Relaxed structures: Sc3P2Bi

In Sc3P2Bi, every P atom was replaced by As or Sb. Each began in the structure of Sc3P2Bi, and the atoms and the lattice relaxed within its symmetry.

Sc3As2Bi (P63/mmc), relaxed in PBEsol (VASP):
{"group": "P6_3/mmc", "cell": {"a": 3.879, "c": 20.074}, "sites": [["As", "4f", "1/3", "2/3", 0.5776], ["Bi", "2b", 0, 0, 0.25], ["Sc", "2a", 0, 0, 0], ["Sc", "4f", "1/3", "2/3", 0.1498]]}

Sc3Sb2Bi (P63/mmc), relaxed in PBEsol (VASP):
{"group": "P6_3/mmc", "cell": {"a": 4.137, "c": 20.408}, "sites": [["Bi", "2b", 0, 0, 0.25], ["Sb", "4f", "1/3", "2/3", 0.5817], ["Sc", "2a", 0, 0, 0], ["Sc", "4f", "1/3", "2/3", 0.1617]]}

Sc3As2Bi (P63/mmc), held on the lattice of Sc3P2Bi, relaxed in r2SCAN (VASP):
{"group": "P6_3/mmc", "cell": {"a": 3.829, "c": 20.083}, "sites": [["As", "4f", "1/3", "2/3", 0.578], ["Bi", "2b", 0, 0, 0.25], ["Sc", "2a", 0, 0, 0], ["Sc", "4f", "1/3", "2/3", 0.1513]]}

Sc3As2Bi (P63/mmc), held on the lattice of Sc3P2Bi, relaxed in PBEsol (VASP):
{"group": "P6_3/mmc", "cell": {"a": 3.754, "c": 20.128}, "sites": [["As", "4f", "1/3", "2/3", 0.5772], ["Bi", "2b", 0, 0, 0.25], ["Sc", "2a", 0, 0, 0], ["Sc", "4f", "1/3", "2/3", 0.1495]]}
